Relaxed surfaces of Zr3GaN (Cmcm)

Miller indices refer to the conventional cell with roughly a = 3.4 Å, b = 11.4 Å, c = 8.9 Å. A slab's termination, or an adsorbate's site, needn't be the most stable one. Unless it was free, the lattice is the bulk crystal's, which may come from another functional.

A (130) slab (8 Ga, 8 N and 24 Zr atoms), relaxed in RPBE:
40
Lattice="7.7126 0 0 0 8.9426 0 0 0 23.8907" pbc="T T F"
Ga 2.084 6.707 7.544
Zr 7.534 4.869 7.9
Zr 4.937 6.707 7.882
Zr 7.534 8.545 7.9
N 5.408 0.009 8.116
N 5.408 4.463 8.116
Ga 0.968 2.236 8.247
Zr 3.249 0.45 8.521
Zr 3.249 4.021 8.521
Zr 5.852 2.236 8.616
Ga 7.676 6.707 10.007
Zr 2.813 6.707 10.346
Zr 5.419 4.881 10.425
Zr 5.419 8.533 10.425
N 3.179 0.022 10.717
N 3.179 4.45 10.717
Zr 0.951 0.457 10.887
Zr 0.951 4.014 10.887
Zr 3.646 2.236 11.119
Ga 6.452 2.236 11.314
Ga 5.325 6.707 12.577
Zr 0.419 6.707 12.771
Zr 3.114 4.928 13.004
Zr 3.114 8.485 13.004
N 0.885 4.493 13.173
N 0.885 8.921 13.173
Zr 6.358 0.41 13.466
Zr 1.251 2.236 13.544
Zr 6.358 4.061 13.466
Ga 4.101 2.236 13.884
Zr 5.925 6.707 15.275
Zr 0.816 4.922 15.369
Zr 0.816 8.492 15.369
Ga 3.096 6.707 15.644
N 6.369 4.48 15.775
N 6.369 8.934 15.775
Zr 4.243 0.398 15.991
Zr 6.84 2.236 16.009
Zr 4.243 4.074 15.991
Ga 1.98 2.236 16.346

A (130) slab with O added as an adsorbate (8 Ga, 8 N, 1 O and 24 Zr atoms), relaxed in RPBE with the first 20 atoms held:
41
Lattice="7.7126 0 0 0 8.9426 0 0 0 23.8907" pbc="T T F"
Ga 2.084 6.707 6.294
Zr 7.534 4.869 6.65
Zr 4.937 6.707 6.632
Zr 7.534 8.545 6.65
N 5.408 0.009 6.866
N 5.408 4.463 6.866
Ga 0.968 2.236 6.997
Zr 3.249 0.45 7.271
Zr 3.249 4.021 7.271
Zr 5.852 2.236 7.366
Ga 7.676 6.707 8.757
Zr 2.813 6.707 9.096
Zr 5.419 4.881 9.175
Zr 5.419 8.533 9.175
N 3.179 0.022 9.467
N 3.179 4.45 9.467
Zr 0.951 0.457 9.637
Zr 0.951 4.014 9.637
Zr 3.646 2.236 9.869
Ga 6.452 2.236 10.064
Ga 5.32 6.707 11.348
Zr 0.422 6.707 11.522
Zr 3.11 4.93 11.734
Zr 3.11 8.484 11.734
N 0.88 4.494 11.918
N 0.88 8.919 11.918
Zr 6.355 0.413 12.225
Zr 1.224 2.236 12.212
Zr 6.355 4.058 12.225
Ga 4.075 2.236 12.663
Zr 5.923 6.707 14.029
Zr 0.856 4.906 14.113
Zr 0.856 8.508 14.113
N 6.415 4.503 14.494
Ga 3.12 6.707 14.464
N 6.415 8.911 14.494
Zr 6.873 2.236 14.799
Zr 4.33 0.51 14.899
Ga 1.937 2.236 14.946
Zr 4.33 3.962 14.899
O 5.067 2.236 15.898

A (130) slab with O added as an adsorbate (8 Ga, 8 N, 1 O and 24 Zr atoms), relaxed in RPBE with the first 20 atoms held:
41
Lattice="7.7126 0 0 0 8.9426 0 0 0 23.8907" pbc="T T F"
Ga 2.084 6.707 6.294
Zr 7.534 4.869 6.65
Zr 4.937 6.707 6.632
Zr 7.534 8.545 6.65
N 5.408 0.009 6.866
N 5.408 4.463 6.866
Ga 0.968 2.236 6.997
Zr 3.249 0.45 7.271
Zr 3.249 4.021 7.271
Zr 5.852 2.236 7.366
Ga 7.676 6.707 8.757
Zr 2.813 6.707 9.096
Zr 5.419 4.881 9.175
Zr 5.419 8.533 9.175
N 3.179 0.022 9.467
N 3.179 4.45 9.467
Zr 0.951 0.457 9.637
Zr 0.951 4.014 9.637
Zr 3.646 2.236 9.869
Ga 6.452 2.236 10.064
Ga 5.337 6.707 11.373
Zr 0.437 6.707 11.517
Zr 3.106 4.912 11.739
Zr 3.106 8.502 11.739
N 0.9 4.488 11.959
N 0.9 8.926 11.96
Zr 6.391 0.412 12.223
Zr 6.391 4.06 12.223
Zr 1.269 2.236 12.318
Ga 4.114 2.236 12.608
Zr 6.034 6.707 14.134
Zr 0.836 4.987 14.208
Ga 3.251 6.707 14.186
Zr 0.835 8.427 14.208
N 6.321 0.09 14.491
N 6.321 4.381 14.49
Zr 4.219 0.412 14.719
Zr 4.218 4.06 14.719
Zr 6.855 2.236 14.775
Ga 1.99 2.235 15.106
O 0.137 6.707 15.205

A (130) slab with H added as an adsorbate (8 Ga, 1 H, 8 N and 24 Zr atoms), relaxed in RPBE with the first 20 atoms held:
41
Lattice="7.7126 0 0 0 8.9426 0 0 0 23.8907" pbc="T T F"
Ga 2.084 6.707 6.294
Zr 7.534 4.869 6.65
Zr 4.937 6.707 6.632
Zr 7.534 8.545 6.65
N 5.408 0.009 6.866
N 5.408 4.463 6.866
Ga 0.968 2.236 6.997
Zr 3.249 0.45 7.271
Zr 3.249 4.021 7.271
Zr 5.852 2.236 7.366
Ga 7.676 6.707 8.757
Zr 2.813 6.707 9.096
Zr 5.419 4.881 9.175
Zr 5.419 8.533 9.175
N 3.179 0.022 9.467
N 3.179 4.45 9.467
Zr 0.951 0.457 9.637
Zr 0.951 4.014 9.637
Zr 3.646 2.236 9.869
Ga 6.452 2.236 10.064
Ga 5.323 6.707 11.337
Zr 0.423 6.707 11.524
Zr 3.112 4.926 11.752
Zr 3.112 8.488 11.752
N 0.885 4.492 11.925
N 0.885 8.922 11.925
Zr 6.361 0.403 12.216
Zr 6.361 4.068 12.216
Zr 1.256 2.236 12.273
Ga 4.11 2.236 12.62
Zr 5.91 6.707 14.044
Zr 0.825 4.911 14.121
Zr 0.825 8.502 14.121
Ga 3.098 6.707 14.421
N 6.375 4.483 14.518
N 6.375 8.931 14.518
Zr 4.242 0.444 14.772
Zr 6.833 2.236 14.759
Zr 4.241 4.028 14.772
Ga 1.952 2.235 15.053
H 5.009 2.237 15.753

A (130) slab with H added as an adsorbate (8 Ga, 1 H, 8 N and 24 Zr atoms), relaxed in RPBE with the first 20 atoms held:
41
Lattice="7.7126 0 0 0 8.9426 0 0 0 23.8907" pbc="T T F"
Ga 2.084 6.707 6.294
Zr 7.534 4.869 6.65
Zr 4.937 6.707 6.632
Zr 7.534 8.545 6.65
N 5.408 0.009 6.866
N 5.408 4.463 6.866
Ga 0.968 2.236 6.997
Zr 3.249 0.45 7.271
Zr 3.249 4.021 7.271
Zr 5.852 2.236 7.366
Ga 7.676 6.707 8.757
Zr 2.813 6.707 9.096
Zr 5.419 4.881 9.175
Zr 5.419 8.533 9.175
N 3.179 0.022 9.467
N 3.179 4.45 9.467
Zr 0.951 0.457 9.637
Zr 0.951 4.014 9.637
Zr 3.646 2.236 9.869
Ga 6.452 2.236 10.064
Ga 5.325 6.706 11.346
Zr 0.421 6.706 11.518
Zr 3.107 8.489 11.75
Zr 3.107 4.924 11.75
N 0.885 4.495 11.942
N 0.885 8.916 11.943
Zr 6.358 0.413 12.222
Zr 6.357 4.057 12.222
Zr 1.245 2.235 12.293
Ga 4.09 2.234 12.629
Zr 0.802 4.958 14.145
Zr 5.949 6.705 14.062
Zr 0.803 8.452 14.146
Ga 3.132 6.704 14.332
N 6.337 0.024 14.52
N 6.336 4.445 14.52
Zr 4.219 0.399 14.735
Zr 4.219 4.067 14.736
Zr 6.838 2.234 14.753
Ga 1.979 2.232 15.072
H 0.085 6.704 15.069

A (130) slab with N added as an adsorbate (8 Ga, 9 N and 24 Zr atoms), relaxed in RPBE with the first 20 atoms held:
41
Lattice="7.7126 0 0 0 8.9426 0 0 0 23.8907" pbc="T T F"
Ga 2.084 6.707 6.294
Zr 7.534 4.869 6.65
Zr 4.937 6.707 6.632
Zr 7.534 8.545 6.65
N 5.408 0.009 6.866
N 5.408 4.463 6.866
Ga 0.968 2.236 6.997
Zr 3.249 0.45 7.271
Zr 3.249 4.021 7.271
Zr 5.852 2.236 7.366
Ga 7.676 6.707 8.757
Zr 2.813 6.707 9.096
Zr 5.419 4.881 9.175
Zr 5.419 8.533 9.175
N 3.179 0.022 9.467
N 3.179 4.45 9.467
Zr 0.951 0.457 9.637
Zr 0.951 4.014 9.637
Zr 3.646 2.236 9.869
Ga 6.452 2.236 10.064
Ga 5.323 6.707 11.331
Zr 0.436 6.707 11.533
Zr 3.11 4.925 11.727
Zr 3.11 8.489 11.727
N 0.883 4.482 11.935
N 0.883 8.932 11.935
Zr 6.36 0.396 12.202
Zr 6.36 4.076 12.202
Zr 1.274 2.236 12.262
Ga 4.151 2.236 12.605
Zr 5.908 6.707 14.003
Zr 0.816 4.88 14.141
Zr 0.816 8.534 14.141
Ga 3.053 6.707 14.36
N 6.36 4.516 14.492
N 6.36 8.898 14.492
Zr 6.707 2.236 14.81
Zr 4.27 0.436 14.887
Zr 4.27 4.036 14.887
Ga 1.774 2.236 15.059
N 4.764 2.236 15.731

A (130) slab with N added as an adsorbate (8 Ga, 9 N and 24 Zr atoms), relaxed in RPBE with the first 20 atoms held:
41
Lattice="7.7126 0 0 0 8.9426 0 0 0 23.8907" pbc="T T F"
Ga 2.084 6.707 6.294
Zr 7.534 4.869 6.65
Zr 4.937 6.707 6.632
Zr 7.534 8.545 6.65
N 5.408 0.009 6.866
N 5.408 4.463 6.866
Ga 0.968 2.236 6.997
Zr 3.249 0.45 7.271
Zr 3.249 4.021 7.271
Zr 5.852 2.236 7.366
Ga 7.676 6.707 8.757
Zr 2.813 6.707 9.096
Zr 5.419 4.881 9.175
Zr 5.419 8.533 9.175
N 3.179 0.022 9.467
N 3.179 4.45 9.467
Zr 0.951 0.457 9.637
Zr 0.951 4.014 9.637
Zr 3.646 2.236 9.869
Ga 6.452 2.236 10.064
Ga 5.385 6.707 11.366
Zr 3.148 4.903 11.721
Zr 0.49 6.707 11.68
Zr 3.148 8.51 11.721
N 0.883 0.003 11.936
N 0.883 4.468 11.936
Zr 6.328 0.452 12.207
Zr 6.328 4.019 12.207
Zr 1.269 2.236 12.252
Ga 4.085 2.236 12.622
N 0.421 6.707 14.046
Zr 0.839 4.728 14.143
Zr 6.04 6.707 14.078
Zr 0.839 8.686 14.143
Ga 3.182 6.707 14.181
N 6.328 0.048 14.513
N 6.328 4.423 14.513
Zr 4.174 0.398 14.734
Zr 4.174 4.073 14.734
Zr 6.753 2.236 14.815
Ga 2.005 2.236 15.219

A (132) slab (10 Ga, 10 N and 30 Zr atoms), relaxed in r2SCAN:
50
Lattice="7.6502 0 0 -3.12 10.1977 0 0 0 25.3235" pbc="T T F"
Ga 3.287 1.713 7.662
Zr 0.537 1.803 7.768
Zr 4.228 8.687 7.933
N 0.007 3.856 8.27
Zr 5.447 3.366 8.418
Zr 2.18 4.323 8.36
N 2.274 8.906 8.483
Ga 4.471 6.06 8.711
Zr 0.14 9.192 8.735
Zr -0.451 5.895 9.087
Zr 5.821 0.539 9.629
Ga 0.97 0.286 9.947
Zr 2.255 7.381 9.999
N 0.035 7.668 10.413
Zr 3.122 2.086 10.485
N 5.349 2.61 10.486
Zr -0.059 3.084 10.497
Zr -2.192 7.867 10.871
Ga 2.138 4.767 11.089
Zr 4.949 4.733 11.21
Zr 0.444 9.413 11.869
Ga 3.249 9.313 12.016
Zr -0.066 6.188 12.22
Zr 5.331 1.839 12.583
Zr 0.909 0.803 12.74
N 3.12 1.321 12.662
N 5.385 6.419 12.662
Zr 3.186 6.651 13.104
Ga -0.129 3.526 13.307
Zr 2.676 3.426 13.455
Zr -1.829 8.106 14.113
Ga 0.982 8.072 14.235
Zr 5.312 4.972 14.453
N 0.891 0.032 14.838
Zr 3.118 0.555 14.839
Zr 3.179 9.755 14.826
N 3.085 5.171 14.911
Zr 0.865 5.458 15.324
Ga 5.27 2.355 15.377
Zr 0.419 2.102 15.694
Zr 3.571 6.944 16.236
Zr 2.98 3.647 16.588
Ga -1.351 6.779 16.612
N 0.846 3.933 16.84
Zr -2.327 9.473 16.906
Zr 0.94 8.515 16.963
N 3.113 8.982 17.054
Zr -1.108 4.152 17.39
Zr 5.703 0.838 17.555
Ga 2.953 0.928 17.661

A (131) slab (10 Ga, 10 N and 30 Zr atoms), relaxed in r2SCAN with the first 19 atoms held:
50
Lattice="7.6502 0 0 2.2651 9.2048 0 0 0 26.6037" pbc="T T F"
N 5.385 7.81 11.391
Zr 3.171 8.127 11.795
Zr 3.553 0.625 12.372
Zr 5.334 3.342 12.435
Ga 6.355 0.563 12.589
N 3.12 2.858 12.609
Ga 7.536 5.154 12.63
Zr 0.906 2.375 12.784
Zr 2.687 5.092 12.847
Zr 5.334 6.794 13.424
N 3.12 7.112 13.828
Zr 8.557 7.43 14.231
Zr 3.553 9.132 14.809
Zr 3.069 2.644 14.871
N 0.855 2.161 15.046
Ga 6.355 9.07 15.025
Ga 5.27 4.456 15.066
Zr 6.291 1.677 15.22
Zr 8.072 4.394 15.283
Ga 3.309 2.066 7.676
Zr 0.562 2.183 7.709
N 7.647 4.279 7.749
Zr 2.19 4.766 7.717
Ga 4.406 6.59 7.735
Zr 5.439 3.841 8.026
Zr 7.194 6.433 8.071
Zr 2.137 8.128 8.614
N 7.648 8.409 9.025
Zr 5.448 8.856 9.328
Zr 5.81 1.281 9.8
Zr 7.591 4.018 10.09
Ga 0.959 1.224 10.203
N 5.369 3.555 10.206
Zr 3.145 3.079 10.318
Ga 2.125 5.856 10.251
Zr 4.953 5.81 10.419
Zr 7.593 7.484 11.051
Zr 3.084 6.046 15.954
N 8.51 6.418 16.279
Zr 6.256 6.791 16.636
Zr 8.999 8.437 17.204
Zr 0.791 1.995 17.276
N 6.258 1.41 17.511
Zr 5.81 3.634 17.547
Ga 4.096 8.446 17.531
Zr 4.107 0.983 17.579
Ga 3.022 3.66 17.924
Zr 8.355 5.385 18.206
N 6.233 5.537 18.537
Zr 4.294 6.035 18.887

A (152) slab (12 Ga, 12 N and 36 Zr atoms), relaxed in r2SCAN:
60
Lattice="10.234 0 0 -4.5899 9.626 0 0 0 24.5623" pbc="T T F"
Ga -3.133 6.599 7.621
Zr 0.335 1.943 7.711
Zr 8.001 3.796 7.669
N -0.084 4.08 7.932
Zr 4.781 8.448 8.033
Zr 0.684 9.427 7.971
N 2.737 8.911 8.148
Ga 3.02 1.62 8.217
Zr 2.085 4.341 8.44
Zr -0.469 6.248 8.434
Ga 4.528 5.838 9.114
Zr 7.775 1.138 9.244
Zr 5.196 2.988 9.298
N 0.011 8.14 9.612
Zr -2.23 8.663 9.574
N 7.408 3.34 9.706
Zr 2.255 7.519 9.706
Ga 0.141 0.691 10.104
Zr -0.606 3.6 10.166
Zr 7.15 5.54 10.209
Zr 4.933 0.344 10.998
Zr 2.35 2.3 10.983
Ga 1.61 5.121 11.037
Zr 5.192 7.834 11.285
N 4.589 2.565 11.4
N -2.812 7.424 11.415
Zr -0.605 6.931 11.489
Zr 6.824 2.857 11.822
Zr 4.289 4.808 11.803
Ga 3.004 9.582 11.778
Zr -0.466 1.55 12.741
Ga -1.236 4.451 12.785
Zr -2.521 9.225 12.759
N 4.58 6.609 13.147
Zr 2.372 7.102 13.073
N 1.769 1.842 13.162
Zr 6.81 6.199 13.277
Ga 0.157 8.912 13.526
Zr 4.007 2.107 13.579
Zr 1.425 4.063 13.564
Zr 6.964 0.807 14.396
Zr 4.851 8.493 14.354
Ga 6.216 3.716 14.458
N 9.184 1.067 14.856
Zr -0.487 6.514 14.857
Zr 3.998 5.37 14.988
N 1.757 5.894 14.951
Zr 1.161 1.419 15.264
Zr -1.417 3.269 15.318
Ga -2.76 8.195 15.448
Zr 4.273 0.066 16.122
Zr 2.237 7.785 16.128
Ga 3.338 2.787 16.346
N -0.969 5.122 16.415
Zr 7.221 5.585 16.53
N 6.441 0.327 16.631
Zr 1.083 4.606 16.591
Zr 8.591 0.611 16.894
Zr 6.023 2.465 16.851
Ga 4.901 7.434 16.941

A (133) slab (12 Ga, 12 N and 36 Zr atoms), relaxed in r2SCAN with the first 25 atoms held:
60
Lattice="7.6502 0 0 -0.8549 11.6663 0 0 0 26.9072" pbc="T T F"
Zr 2.698 9.79 11.344
Ga 2.15 3.782 11.548
N 0 6.712 11.531
Ga 5.5 9.643 11.515
Zr 4.952 3.635 11.719
Zr 5.437 6.832 12.031
Zr 0.051 11.208 12.449
N 3.12 0.053 12.493
Zr 5.334 0.566 12.536
Zr -0.051 4.941 12.954
Zr 0.433 8.138 13.267
Ga 3.235 7.992 13.437
Ga -0.115 2.13 13.47
N 5.385 5.061 13.454
Zr 2.687 1.984 13.641
Zr 3.171 5.181 13.953
Zr 5.437 9.556 14.371
N 0 10.068 14.415
Zr 2.214 10.58 14.458
Zr 5.334 3.289 14.876
Zr 5.818 6.487 15.189
Ga 5.27 0.479 15.392
N 3.12 3.41 15.376
Ga 0.97 6.34 15.359
Zr 0.422 0.332 15.563
Ga 3.352 1.384 7.611
Zr 0.615 1.435 7.801
Zr 2.247 10.29 8.364
N 0.04 3.343 8.643
Zr 5.476 2.812 8.707
Zr 2.213 3.791 8.793
Zr 4.339 8.173 9.225
Zr 4.929 11.437 9.424
Ga 4.485 5.407 9.551
N 2.242 8.39 9.582
Ga 0.046 11.208 9.692
Zr 7.227 5.197 9.843
Zr 0.075 8.448 10.153
Zr 3.125 1.199 10.482
N 5.365 1.676 10.586
Zr -0.05 2.17 10.678
Zr 2.246 6.571 10.933
Zr 0.874 3.55 15.962
Zr 3.167 7.941 16.229
N 5.386 8.447 16.326
Zr -0.041 8.933 16.437
Zr 3.042 1.667 16.746
Zr 3.556 4.898 17.063
Ga 2.199 10.552 17.225
N 0.862 1.684 17.331
Ga 6.292 4.725 17.35
Zr 4.933 10.366 17.622
Zr 6.403 1.917 17.749
Zr 0.918 6.289 18.111
N 3.09 6.757 18.246
Zr 5.292 7.297 18.196
Zr -0.01 11.532 18.63
N 6.535 0.236 18.87
Zr 2.533 8.641 19.132
Ga -0.176 8.674 19.276

A (112) slab (16 Ga, 16 N and 48 Zr atoms), relaxed in r2SCAN:
80
Lattice="11.1587 0 0 -2.0706 11.7216 0 0 0 25.4927" pbc="T T F"
N 3.467 0.927 7.945
N 8.978 0.632 7.962
Ga -0.356 3.89 8.161
Ga -1.388 9.496 8.168
Zr 2.066 2.344 8.294
Zr 1.031 8.185 8.358
Zr 5.274 1.489 8.656
Zr 8.429 2.408 8.748
Zr 10.826 0.31 8.813
Zr 4.256 7.336 8.792
Zr 7.294 8.242 8.795
Zr 6.636 5.264 9.027
Zr 9.741 6.304 9.003
Zr 5.681 11.106 8.993
Ga 3.213 9.824 9.339
Zr 0.707 11.258 9.319
Ga 4.186 4.006 9.366
Zr 1.704 5.481 9.479
N 7.065 1.203 10.101
N 1.442 1.255 10.064
N 5.974 7.06 10.169
N 0.377 7.152 10.159
Ga 7.755 10.237 10.745
Zr 0.053 2.916 10.814
Ga 8.782 4.388 10.799
Zr -0.971 8.796 10.895
Zr 3.195 2.155 11.328
Zr 6.302 3.007 11.287
Zr 2.199 8.01 11.289
Zr 5.285 8.873 11.348
Zr 5.639 0.057 11.498
Zr 8.761 0.971 11.613
Zr 4.592 5.912 11.551
Zr 7.733 6.851 11.58
Zr 0.744 0.207 11.973
Zr -0.302 6.092 12.022
Ga 2.121 4.615 12.13
Ga 1.126 10.478 12.092
N 10.546 1.849 12.715
N 4.955 1.853 12.715
N 3.903 7.727 12.778
N 9.472 7.73 12.778
Ga 6.738 4.965 13.363
Ga 5.662 10.823 13.4
Zr 9.16 3.488 13.47
Zr 8.115 9.373 13.52
Zr 1.125 2.729 13.913
Zr 4.267 3.668 13.942
Zr 0.098 8.609 13.88
Zr 3.22 9.522 13.995
Zr 3.573 0.707 14.144
Zr 6.66 1.569 14.204
Zr 2.556 6.573 14.206
Zr 5.664 7.425 14.165
Zr 9.829 0.784 14.598
Ga 0.077 5.191 14.694
Zr 8.806 6.664 14.679
Ga -0.967 11.064 14.747
N 8.481 2.427 15.334
N 2.885 2.52 15.324
N 7.417 8.325 15.429
N 1.794 8.377 15.392
Zr 7.155 4.099 16.014
Ga 4.673 5.574 16.127
Zr 6.082 10.043 16.173
Ga 3.575 11.477 16.154
Zr 10.277 3.275 16.489
Zr 2.223 4.315 16.466
Zr 1.107 10.195 16.5
Zr 1.565 1.338 16.698
Zr 4.603 2.244 16.7
Zr 0.43 7.171 16.745
Zr 9.192 9.27 16.68
Zr 3.584 8.091 16.837
Zr 7.827 1.395 17.135
Zr 6.792 7.236 17.199
Ga 10.247 0.083 17.325
Ga 9.215 5.689 17.332
N 5.392 8.653 17.548
N -0.119 8.948 17.531

A (110) slab (8 Ga, 8 N and 24 Zr atoms), relaxed in r2SCAN:
40
Lattice="5.9516 0 0 0 8.8491 0 0 0 27.2014" pbc="T T F"
Zr 0.821 4.858 7.72
Zr 0.821 8.415 7.72
Ga 2.052 2.212 7.901
Zr 4.426 6.637 8.594
N 5.044 4.47 8.786
N 5.044 8.804 8.786
Zr 5.421 2.212 8.916
Ga 1.846 6.637 9.497
Zr 3.101 0.404 9.865
Zr 3.101 4.021 9.865
Zr 5.912 4.879 10.836
Zr 5.912 8.395 10.836
Ga 1.247 2.212 11.119
Zr 3.454 6.637 11.791
N 4.015 4.43 11.968
N 4.015 8.843 11.968
Zr 4.552 2.212 12.078
Ga 0.861 6.637 12.863
Zr 2.141 0.429 13.178
Zr 2.141 3.995 13.178
Zr 4.91 4.854 14.024
Zr 4.91 8.42 14.024
Ga 0.238 2.212 14.338
Zr 2.498 6.637 15.123
N 3.035 0.006 15.233
N 3.035 4.419 15.233
Zr 3.596 2.212 15.411
Ga 5.803 6.637 16.083
Zr 1.138 0.454 16.365
Zr 1.138 3.97 16.365
Zr 3.95 4.828 17.336
Zr 3.95 8.446 17.336
Ga 5.204 2.212 17.705
Zr 1.629 6.637 18.285
N 2.006 0.045 18.415
N 2.006 4.379 18.415
Zr 2.625 2.212 18.608
Ga 4.998 6.637 19.301
Zr 0.278 0.434 19.482
Zr 0.278 3.991 19.482

A (131) slab (20 Ga, 20 N and 60 Zr atoms), relaxed in r2SCAN:
100
Lattice="9.4794 0 0 -3.6561 14.8572 0 0 0 27.1809" pbc="T T F"
N 0.159 0.427 7.842
Zr -0.221 2.37 8.007
Zr -2.008 9.747 8.058
Ga 1.011 4.843 8.512
Ga -0.83 12.218 8.503
Zr 2.064 0.039 8.563
N 4.093 1.028 8.721
Ga 5.556 4.706 8.684
Zr 3.269 6.479 8.661
Zr 0.25 7.509 8.683
N 2.285 8.445 8.724
Ga 3.703 12.084 8.668
Zr 1.435 13.894 8.655
Zr 1.303 10.435 8.941
Zr 3.083 3.015 8.953
Zr 4.31 9.41 9.041
Zr 6.097 2.002 9.056
Zr 4.768 14.646 9.417
Zr 6.6 7.233 9.572
N 8.239 2.056 9.887
N 6.419 9.467 9.932
Zr 8.063 4.307 10.335
Zr 6.249 11.703 10.299
Zr -0.975 9.5 10.911
Zr 3.89 1.006 11.041
Zr 0.83 2.112 10.97
Zr 2.088 8.433 11.056
N 2.892 3.052 11.169
Ga 4.362 6.732 11.223
Ga -0.402 6.793 11.215
N 1.077 10.486 11.157
Ga -2.24 14.231 11.15
Ga 2.524 14.181 11.201
Zr 1.914 5.108 11.288
Zr 0.086 12.523 11.269
Zr 4.987 3.974 11.377
Zr 3.168 11.417 11.364
Zr 7.27 1.858 11.958
Zr 5.439 9.287 11.964
N 5.227 11.515 12.347
N 7.048 4.077 12.371
Zr 6.794 6.293 12.783
Zr 4.982 13.731 12.772
Zr -0.357 4.143 13.34
Zr -2.19 11.573 13.319
Zr 2.693 3.054 13.422
Zr 0.857 10.474 13.395
Ga -1.593 8.816 13.547
Ga 4.986 1.344 13.605
Ga 0.229 1.392 13.576
N 1.694 5.082 13.602
Ga 3.151 8.777 13.634
N -0.136 12.51 13.579
Zr 0.701 7.118 13.786
Zr 1.915 13.45 13.841
Zr -1.135 14.539 13.759
Zr 3.748 6.019 13.862
Zr 6.056 3.862 14.409
Zr 4.243 11.3 14.398
N 5.811 6.077 14.834
N 3.989 13.516 14.81
Zr 7.423 0.878 15.223
Zr 5.599 8.305 15.217
Zr 7.869 6.175 15.817
Zr 6.051 13.619 15.804
Zr 1.472 5.069 15.912
Zr -0.356 12.484 15.892
Ga 3.798 3.361 16.031
Ga 8.513 3.411 15.98
N 0.481 7.107 16.024
Ga 1.96 10.8 15.966
Ga 6.676 10.861 15.957
N -1.334 14.541 16.012
Zr 1.324 1.729 16.139
Zr -0.53 9.16 16.125
Zr 4.384 0.624 16.211
Zr 2.533 8.092 16.27
Zr 2.975 13.286 16.846
Zr 4.789 5.89 16.882
N 4.618 8.126 17.249
N 6.455 0.679 17.294
Zr 4.437 10.36 17.609
Zr 6.269 2.946 17.764
Zr 8.596 0.734 18.125
Zr 6.728 8.183 18.14
Zr 0.255 7.158 18.24
Zr -1.525 14.578 18.228
N 1.121 1.708 18.46
Zr 0.123 3.698 18.526
Ga 7.334 5.508 18.513
N -0.727 9.148 18.457
Zr 1.308 10.084 18.498
Zr -1.712 11.114 18.52
Ga 5.481 12.886 18.497
Zr 3.15 2.696 18.618
Ga 2.388 5.374 18.678
Ga 0.547 12.749 18.669
Zr 3.566 7.845 19.123
Zr 5.435 0.366 19.174
N 5.055 2.308 19.339

A (114) slab (12 Ga, 12 N and 36 Zr atoms), relaxed in r2SCAN:
60
Lattice="5.9516 0 0 -2.0694 15.7504 0 0 0 25.7564" pbc="T T F"
Zr 2.131 14.81 7.704
Ga 3.343 1.785 7.817
Zr 2.599 6.298 8.064
Zr 0.552 1.123 8.399
Zr 1.324 9.227 8.389
N 0.958 5.143 8.522
N 2.781 13.027 8.497
Ga 4.516 8.447 8.621
Zr 5.093 3.992 8.656
Zr 3.769 11.189 9.09
Zr 1 12.287 9.457
Ga 0.173 15.066 9.627
Zr 1.944 3.671 9.747
Zr 0.336 6.663 10.005
N 0.029 2.486 10.102
N 1.93 10.354 10.173
Zr 3.555 14.169 10.282
Zr 4.114 1.269 10.482
Ga 3.743 5.729 10.574
Zr 2.842 8.43 10.96
Zr 0.028 9.602 11.177
Ga -0.885 12.266 11.531
Zr 0.938 1.044 11.626
Zr 5.441 3.866 11.843
N 0.949 7.671 11.978
N 2.94 15.541 11.973
Zr 2.483 11.459 12.066
Zr 1.032 14.302 12.257
Ga 2.793 3.075 12.408
Zr 1.884 5.764 12.757
Zr 5.038 6.874 12.999
Ga 4.129 9.563 13.348
Zr 3.821 14.087 13.499
Zr 4.44 1.18 13.691
N 0.022 4.967 13.779
N 1.913 12.848 13.783
Zr 1.481 8.772 13.914
Zr 0.033 11.595 14.131
Ga 1.856 0.372 14.225
Zr 0.942 3.036 14.579
Zr 4.081 4.208 14.797
Ga 3.179 6.909 15.183
Zr 2.808 11.369 15.275
Zr 1.298 14.22 15.474
N 4.992 2.284 15.584
N 0.942 10.152 15.654
Zr 0.635 5.975 15.752
Zr -0.974 8.968 16.01
Ga -1.272 13.322 16.129
Zr -0.03 0.351 16.299
Zr 3.153 1.45 16.667
Ga 2.406 4.191 17.135
Zr 1.829 8.646 17.1
N 0.012 7.495 17.235
N 2.072 15.362 17.259
Zr -0.354 3.411 17.368
Zr 0.419 11.515 17.357
Zr 4.323 6.34 17.692
Ga 3.579 10.854 17.939
Zr 2.722 13.578 18.053
